Relaxed surfaces of Zn2SiGeSb4 (I-4)

Miller indices refer to the conventional cell with roughly a = 6.1 Å, c = 12.1 Å. A slab's termination, or an adsorbate's site, needn't be the most stable one. Unless it was free, the lattice is the bulk crystal's, which may come from another functional.

A (101) slab (3 Ge, 12 Sb, 3 Si and 6 Zn atoms), relaxed in r2SCAN with the first 10 atoms held:
24
Lattice="6.0917 0 0 -3.0458 6.7531 0 0 0 29.8757" pbc="T T F"
Zn 3.046 4.006 11.862
Sb 1.521 1.982 12.577
Zn 0 6.695 13.221
Sb -1.495 4.642 13.892
Si 0 2.632 14.58
Sb 4.57 0.633 15.245
Ge 3.046 5.322 15.94
Sb 1.495 3.27 16.607
Zn 3.046 1.258 17.299
Sb -1.525 5.987 18.014
Sb 1.914 5.296 7.214
Zn 2.592 2.937 8.139
Sb 1.338 0.439 8.344
Si 0.108 5.408 9.09
Sb -1.454 3.347 9.771
Ge -0.002 1.252 10.512
Sb 1.457 6.01 11.218
Zn -0.067 3.876 18.667
Sb 4.476 1.877 19.394
Si 3.02 6.671 19.992
Sb 1.704 4.479 20.569
Ge 3.243 2.548 21.738
Zn -0.098 5.726 21.845
Sb 1.177 0.745 22.162

A (100) slab (4 Ge, 16 Sb, 4 Si and 8 Zn atoms), relaxed in r2SCAN:
32
Lattice="6.0917 0 0 0 12.0544 0 0 0 26.5193" pbc="T T F"
Sb 1.254 9.724 7.087
Sb 5.322 7.614 7.263
Ge 3.183 8.768 8.729
Si 0.469 5.87 8.907
Zn 0.419 11.459 8.87
Zn 2.189 4.085 9.062
Sb 1.502 1.562 10.035
Sb 4.593 4.656 10.118
Sb 4.462 10.593 10.205
Sb 1.675 7.489 10.494
Si 2.961 0.075 11.662
Ge 5.976 2.983 11.668
Zn 0.002 9.108 11.683
Zn 3.193 5.969 11.915
Sb 4.427 1.507 13.213
Sb 1.555 10.55 13.236
Sb 1.491 4.523 13.284
Sb 4.711 7.534 13.307
Zn 5.945 11.996 14.605
Zn 3.044 3.081 14.836
Si 0.085 6.102 14.857
Ge 3.161 9.01 14.852
Sb 1.371 1.461 16.025
Sb 4.675 4.565 16.315
Sb 4.545 10.684 16.402
Sb 1.544 7.589 16.485
Zn 0.857 10.113 17.458
Zn 2.627 5.432 17.65
Si 2.577 11.897 17.612
Ge 5.955 2.74 17.791
Sb 3.816 1.587 19.257
Sb 1.791 3.696 19.433

A (101) slab (6 Ge, 24 Sb, 6 Si and 12 Zn atoms), relaxed in r2SCAN with the first 22 atoms held:
48
Lattice="7.4082 0 0 -2.3991 11.106 0 0 0 30.5906" pbc="T T F"
Sb -0.033 1.716 11.885
Sb 2.472 7.269 11.885
Zn 4.904 1.13 12.577
Zn 0 6.683 12.577
Sb 3.686 3.352 13.292
Sb -1.218 8.905 13.292
Zn 1.2 2.8 13.936
Zn 3.704 8.353 13.936
Sb -0.057 5.007 14.607
Sb 2.447 10.56 14.607
Si 4.904 4.471 15.295
Si 0 10.024 15.295
Sb 1.203 1.126 15.96
Sb 3.707 6.679 15.96
Ge 6.103 0.589 16.655
Ge 1.2 6.142 16.655
Sb 4.871 2.846 17.322
Sb -0.033 8.399 17.322
Zn 2.399 2.259 18.014
Zn 4.904 7.812 18.014
Sb 1.181 4.481 18.729
Sb 3.686 10.034 18.729
Sb 6.243 2.749 7.556
Sb 1.753 7.083 7.842
Zn 6.975 0.413 8.063
Zn 4.043 2.068 8.83
Zn -0.636 7.274 8.81
Sb 2.305 4.156 9.044
Sb 5.028 9.276 9.181
Si 2.504 8.674 9.744
Si -0.059 3.343 9.84
Sb 1.348 11.061 10.398
Sb 6.134 5.502 10.586
Ge 3.617 5.005 11.21
Ge -1.156 10.573 11.213
Zn 6.061 4.006 19.438
Zn 1.249 9.369 19.385
Sb 2.383 0.464 19.957
Sb 4.832 6.232 20.145
Si 7.34 0.124 20.718
Si 2.368 5.593 20.719
Ge 3.733 2.18 21.383
Sb 0.933 7.666 21.356
Sb 6.466 2.451 21.59
Sb 1.93 3.711 22.476
Ge -1.483 7.096 22.517
Zn 2.879 8.811 22.511
Sb 5.186 9.758 22.865

A (001) slab (6 Ge, 24 Sb, 6 Si and 12 Zn atoms), relaxed in r2SCAN with the first 24 atoms held:
48
Lattice="8.6149 0 0 0 8.6149 0 0 0 30.832" pbc="T T F"
Sb 2.175 0.019 11.638
Sb 2.133 4.289 11.638
Sb 6.482 4.326 11.638
Sb 6.44 8.596 11.638
Zn 2.154 2.154 13.167
Ge 6.461 2.154 13.167
Ge 2.154 6.461 13.167
Zn 6.461 6.461 13.167
Sb 0.019 2.133 14.697
Sb 4.289 2.175 14.697
Sb 4.326 6.44 14.697
Sb 8.596 6.482 14.697
Si 0 0 16.181
Zn 4.307 0 16.181
Zn 0 4.307 16.181
Si 4.307 4.307 16.181
Sb 6.482 0.019 17.665
Sb 2.175 4.326 17.665
Sb 6.44 4.289 17.665
Sb 2.133 8.596 17.665
Ge 2.154 2.154 19.194
Zn 6.461 2.154 19.194
Zn 2.154 6.461 19.194
Ge 6.461 6.461 19.194
Ge 2.061 2.571 6.81
Zn 1.922 4.894 7.649
Zn 6.357 2.825 7.873
Ge 6.17 5.316 7.916
Sb 4.009 6.558 8.495
Sb 4.04 2.097 8.617
Sb 0.108 2.161 8.625
Sb 8.471 6.368 8.664
Zn 4.317 4.287 10.099
Si 4.281 8.607 10.13
Zn 8.612 8.603 10.138
Si 8.614 4.257 10.195
Sb 4.28 2.13 20.735
Sb 0.028 2.176 20.735
Sb 8.587 6.437 20.737
Sb 4.335 6.485 20.735
Si 4.305 0 22.229
Si 0.001 4.306 22.23
Zn 4.299 4.308 22.267
Zn 0.006 8.614 22.267
Sb 6.44 0.711 23.623
Sb 6.481 3.595 23.622
Sb 2.128 5.016 23.634
Sb 2.178 7.904 23.633

A (110) slab (3 Ge, 12 Sb, 3 Si and 6 Zn atoms), relaxed in r2SCAN with the first 8 atoms held:
24
Lattice="7.4082 0 0 -2.3991 7.009 0 0 0 25.0882" pbc="T T F"
Sb 3.723 2.657 11.447
Ge 3.704 0 11.468
Zn -1.2 3.504 11.468
Sb -1.203 6.131 11.489
Si 0 0 13.622
Sb 0.033 2.598 13.604
Zn 2.505 3.504 13.622
Sb 2.562 6.137 13.641
Sb -1.362 6.248 6.759
Sb 3.588 2.797 7.096
Zn 3.267 0.217 7.661
Ge 5.934 3.878 7.676
Zn -2.333 6.873 9.199
Sb 0.056 2.55 9.317
Si 2.475 3.496 9.322
Sb 2.543 6.091 9.306
Sb -1.168 6.159 15.739
Sb 3.684 2.548 15.816
Ge 6.162 3.506 15.764
Zn 1.377 6.875 15.901
Zn 6.983 0.234 17.44
Si 2.201 3.876 17.397
Sb -0.057 2.813 18.038
Sb 2.362 6.183 18.317

A (114) slab (5 Ge, 20 Sb, 5 Si and 10 Zn atoms), relaxed in r2SCAN with the first 16 atoms held:
40
Lattice="8.6149 0 0 4.3075 10.514 0 0 0 25.3918" pbc="T T F"
Si 4.307 6.91 10.844
Zn 8.615 6.91 10.844
Sb 4.326 9.508 10.837
Sb 8.596 9.543 10.813
Sb 2.133 2.515 12.108
Sb 6.482 2.545 12.087
Zn 6.461 10.403 12.079
Ge 10.769 10.403 12.079
Zn 4.307 3.381 13.313
Si 8.615 3.381 13.313
Sb 4.289 6.013 13.282
Sb 8.633 5.979 13.306
Ge 6.461 6.873 14.548
Zn 10.769 6.873 14.548
Sb 6.482 9.53 14.556
Sb 10.748 9.5 14.577
Sb 10.626 10.047 6.808
Sb 6.646 9.978 6.964
Ge 5.531 7.784 7.676
Zn 11.648 7.884 7.8
Sb 8.61 2.576 8.032
Sb 4.281 2.655 8.183
Zn 12.869 10.455 8.378
Si 4.419 0.084 8.457
Zn 6.483 3.357 9.518
Ge 2.089 3.32 9.551
Sb 6.439 6.131 9.579
Sb 10.783 6.066 9.585
Sb 4.109 2.421 15.766
Sb 8.603 2.493 15.78
Si 8.661 10.344 15.812
Zn 4.294 10.354 15.803
Zn 6.322 3.521 16.496
Sb 10.564 5.666 16.97
Sb 6.266 6.095 17.125
Ge 2.07 3.006 17.44
Si 3.908 7.097 17.58
Zn 8.598 7.256 17.699
Sb 12.138 9.476 18.251
Sb 9.222 9.682 18.292

A (114) slab (5 Ge, 20 Sb, 5 Si and 10 Zn atoms), relaxed in r2SCAN with the first 16 atoms held:
40
Lattice="8.6149 0 0 4.3075 10.514 0 0 0 25.3918" pbc="T T F"
Si 4.307 6.91 10.844
Zn 8.615 6.91 10.844
Sb 4.326 9.508 10.837
Sb 8.596 9.543 10.813
Sb 2.133 2.515 12.108
Sb 6.482 2.545 12.087
Zn 6.461 10.403 12.079
Ge 10.769 10.403 12.079
Zn 4.307 3.381 13.313
Si 8.615 3.381 13.313
Sb 4.289 6.013 13.282
Sb 8.633 5.979 13.306
Ge 6.461 6.873 14.548
Zn 10.769 6.873 14.548
Sb 6.482 9.53 14.556
Sb 10.748 9.5 14.577
Sb 10.484 10.081 6.787
Sb 6.382 10.1 6.964
Zn 11.34 7.847 7.7
Ge 5.232 7.939 7.661
Sb 3.771 2.576 7.997
Si 4.213 0.032 8.4
Zn 12.596 10.475 8.367
Zn 5.775 3.854 8.998
Sb 7.986 2.471 9.273
Sb 6.402 6.344 9.465
Ge 1.872 3.429 9.649
Sb 10.753 6.101 9.605
Sb 4.195 2.403 15.748
Sb 8.637 2.498 15.775
Si 8.664 10.324 15.817
Zn 4.292 10.359 15.795
Zn 6.371 3.535 16.519
Sb 10.583 5.679 16.964
Sb 6.28 6.108 17.128
Ge 2.13 3.016 17.386
Si 3.919 7.12 17.582
Zn 8.611 7.261 17.703
Sb 12.143 9.495 18.255
Sb 9.229 9.686 18.304

A (112) slab (3 Ge, 12 Sb, 3 Si and 6 Zn atoms), relaxed in r2SCAN with the first 8 atoms held:
24
Lattice="7.4082 0 0 0 8.6149 0 0 0 22.1955" pbc="T T F"
Sb 7.375 4.326 10.644
Sb 3.707 2.133 10.673
Sb 3.686 6.482 10.703
Sb 7.351 8.596 10.679
Si 4.904 0 11.551
Ge 1.2 2.154 11.551
Zn 4.904 4.307 11.551
Zn 1.2 6.461 11.551
Sb 6.762 3.043 6.609
Sb 2.604 5.313 6.823
Zn 4.278 3.316 7.287
Sb 6.654 7.233 7.783
Zn 0.325 1.129 8.083
Sb 3.03 1.067 8.068
Si 0.358 4.869 8.116
Ge 4.005 7.146 8.2
Sb 4.77 4.497 14.168
Sb 1.035 6.444 14.198
Sb 4.974 8.603 14.153
Sb 1.228 2.314 14.26
Zn 6.053 2.314 14.506
Zn 2.408 8.603 14.505
Si 2.362 4.432 15.117
Ge 6.052 6.499 15.473

A (121) slab (4 Ge, 16 Sb, 4 Si and 8 Zn atoms), relaxed in r2SCAN with the first 12 atoms held:
32
Lattice="7.4082 0 0 0.1054 11.3617 0 0 0 24.5926" pbc="T T F"
Sb 6.19 1.609 10.508
Zn 3.704 0.817 10.809
Sb 4.976 5.722 11.147
Zn 2.505 4.876 11.474
Sb 3.813 9.74 11.786
Ge 1.305 8.935 12.138
Sb 2.447 2.433 12.455
Si 7.408 1.633 12.802
Sb 1.286 6.485 13.165
Zn 6.209 5.692 13.467
Sb 7.481 10.598 13.805
Zn 5.009 9.752 14.131
Sb 4.73 4.622 7.235
Sb 4.164 7.508 7.614
Si 2.743 3.26 8.148
Sb 2.87 0.771 8.163
Zn 1.776 7.363 8.599
Sb 1.149 4.901 9.144
Zn 0.585 0.221 9.241
Ge 6.101 4.073 9.49
Sb 0.09 8.996 9.747
Si 5.011 8.047 10.053
Sb 6.064 3.217 14.339
Ge 3.602 2.312 14.891
Sb 4.987 7.269 15.129
Si 2.494 6.594 15.466
Zn 1.823 10.236 15.784
Zn 0.508 3.507 16.036
Sb 4.106 11.353 16.092
Sb 2.836 4.249 16.66
Sb 1.27 8.084 17.22
Ge 6.037 8.398 17.261

A (132) slab (6 Ge, 24 Sb, 6 Si and 12 Zn atoms), relaxed in r2SCAN with the first 16 atoms held:
48
Lattice="7.4082 0 0 2.61 16.4536 0 0 0 23.9321" pbc="T T F"
Sb 2.472 5.293 10.829
Sb 8.716 9.361 10.81
Sb 7.456 13.471 10.815
Sb 3.686 1.131 10.861
Zn 1.2 0.397 11.287
Zn 7.408 4.511 11.287
Ge 6.209 8.624 11.287
Si 5.009 12.737 11.287
Sb 7.351 2.258 12.65
Sb 3.813 14.602 12.645
Sb 6.19 6.372 12.696
Sb 4.976 10.534 12.663
Si 4.904 1.525 13.122
Zn 3.704 5.638 13.122
Zn 2.505 9.752 13.122
Ge 8.713 13.865 13.122
Sb 7.368 11.96 6.869
Sb 6.574 14.728 6.973
Sb 2.325 3.595 7.09
Sb 1.651 6.485 7.064
Si 7.566 2.404 7.814
Zn 6.666 6.482 8.079
Zn 5.401 10.855 8.091
Ge 4.275 14.657 8.09
Sb 7.401 0.07 8.912
Sb 4.997 8.318 8.916
Sb 6.119 4.106 8.997
Sb 3.553 12.365 9.146
Zn 8.35 11.518 9.278
Si 2.511 7.419 9.375
Zn 7.425 15.686 9.376
Ge 3.628 3.397 9.457
Sb 3.571 3.343 14.381
Sb 7.272 15.716 14.436
Sb 2.483 7.548 14.494
Sb 8.66 11.596 14.54
Si 7.394 6.89 14.959
Ge 1.101 2.597 15.073
Zn 6.102 10.854 15.097
Zn 4.682 14.937 15.162
Si 3.436 11.209 15.885
Zn 9.233 16.329 15.93
Zn 5.418 3.919 16.02
Sb 7.738 4.774 16.515
Ge 3.664 8.866 16.512
Sb 6.344 8.653 16.557
Sb 5.126 12.82 16.702
Sb 1.447 0.574 16.761

A (132) slab (6 Ge, 24 Sb, 6 Si and 12 Zn atoms), relaxed in r2SCAN with the first 16 atoms held:
48
Lattice="7.4082 0 0 2.61 16.4536 0 0 0 23.9321" pbc="T T F"
Sb 2.472 5.293 10.829
Sb 8.716 9.361 10.81
Sb 7.456 13.471 10.815
Sb 3.686 1.131 10.861
Zn 1.2 0.397 11.287
Zn 7.408 4.511 11.287
Ge 6.209 8.624 11.287
Si 5.009 12.737 11.287
Sb 7.351 2.258 12.65
Sb 3.813 14.602 12.645
Sb 6.19 6.372 12.696
Sb 4.976 10.534 12.663
Si 4.904 1.525 13.122
Zn 3.704 5.638 13.122
Zn 2.505 9.752 13.122
Ge 8.713 13.865 13.122
Sb 7.365 11.956 6.879
Sb 6.563 14.726 7.005
Sb 2.31 3.6 7.102
Sb 1.637 6.494 7.079
Si 7.467 2.39 7.6
Zn 6.65 6.445 8.103
Zn 5.4 10.85 8.1
Ge 4.26 14.675 8.118
Sb 7.419 0.123 8.911
Sb 4.995 8.311 8.92
Sb 6.142 4.063 9.007
Sb 3.553 12.367 9.152
Zn 8.36 11.522 9.281
Ge 3.636 3.402 9.449
Si 2.51 7.42 9.38
Zn 7.48 15.703 9.38
Sb 3.57 3.34 14.387
Sb 7.279 15.717 14.445
Sb 2.456 7.536 14.492
Sb 8.65 11.591 14.538
Si 7.367 6.869 14.978
Ge 1.1 2.59 15.072
Zn 6.073 10.885 15.09
Zn 4.681 14.959 15.153
Si 3.406 11.271 15.914
Zn 9.238 16.328 15.941
Zn 5.415 3.897 16.032
Ge 3.735 8.918 16.372
Sb 7.736 4.756 16.53
Sb 6.367 8.679 16.566
Sb 5.13 12.844 16.717
Sb 1.448 0.58 16.776

A (211) slab (4 Ge, 16 Sb, 4 Si and 8 Zn atoms), relaxed in r2SCAN with the first 12 atoms held:
32
Lattice="7.4082 0 0 -0.1054 11.3617 0 0 0 24.5583" pbc="T T F"
Zn 2.399 6.486 10.462
Sb 7.336 7.318 10.822
Ge 1.2 2.426 11.126
Sb 6.1 3.247 11.439
Si 7.303 9.729 11.79
Sb 4.855 10.543 12.104
Zn 6.103 5.669 12.455
Sb 3.617 6.446 12.795
Zn 4.904 1.61 13.119
Sb 2.432 2.442 13.48
Ge 3.599 8.912 13.783
Sb 1.091 9.732 14.097
Sb 5.693 4.894 7.339
Sb 4.555 0.885 7.728
Zn 0.672 4.292 7.918
Sb 3.334 8.134 8.475
Zn 6.773 0.248 8.643
Ge 5.574 7.059 8.879
Si 4.944 3.057 9.081
Sb 2.575 4.024 9.547
Zn 3.803 10.439 9.66
Sb 1.25 11.27 10.174
Si 2.36 4.832 14.484
Sb 7.255 5.575 14.829
Zn 1.363 0.759 15.164
Zn 6.848 8.11 15.345
Sb 6.353 1.701 15.352
Si 4.596 0.233 16.328
Sb 4.527 8.997 16.291
Ge 6.217 3.953 16.785
Sb 3.485 4.317 16.826
Sb 2.706 1.534 17.352

A (213) slab (5 Ge, 20 Sb, 5 Si and 10 Zn atoms), relaxed in r2SCAN with the first 15 atoms held:
40
Lattice="7.4082 0 0 2.5045 13.3891 0 0 0 25.2396" pbc="T T F"
Si 4.904 7.397 10.771
Sb 7.375 11.81 11.029
Ge 8.608 9.476 11.335
Sb 1.181 0.486 11.65
Zn 4.904 11.555 11.899
Sb 4.846 2.533 12.179
Zn 6.103 0.244 12.462
Sb 1.203 4.611 12.737
Si 2.399 2.323 13.026
Sb 4.871 6.735 13.283
Ge 6.103 4.401 13.59
Sb 8.589 8.801 13.905
Zn 2.399 6.48 14.154
Sb 4.846 10.848 14.434
Zn 6.103 8.559 14.717
Sb 6.303 11.117 6.726
Sb 9.814 12.949 7.495
Sb 3.812 1.5 8.141
Zn 6.932 9.144 8.106
Zn 4.077 11.029 8.145
Si 7.461 12.594 8.549
Sb 3.958 5.816 9.006
Ge 1.348 1.176 9.063
Sb 7.461 3.413 9.507
Zn 4.809 3.418 9.681
Zn 1.645 5.378 10.04
Sb 7.394 7.526 10.023
Sb 3.709 9.709 10.428
Sb 8.398 12.883 14.994
Si 2.354 10.675 15.256
Sb 2.444 1.434 15.494
Zn 7.304 1.478 15.892
Sb 6.147 3.881 16.226
Zn 3.579 3.557 16.33
Ge 6.037 12.454 16.292
Ge 3.778 7.964 16.839
Sb 2.4 5.75 16.881
Si 7.334 6.068 16.996
Sb 6.673 8.456 17.421
Sb 1.96 9.693 17.671
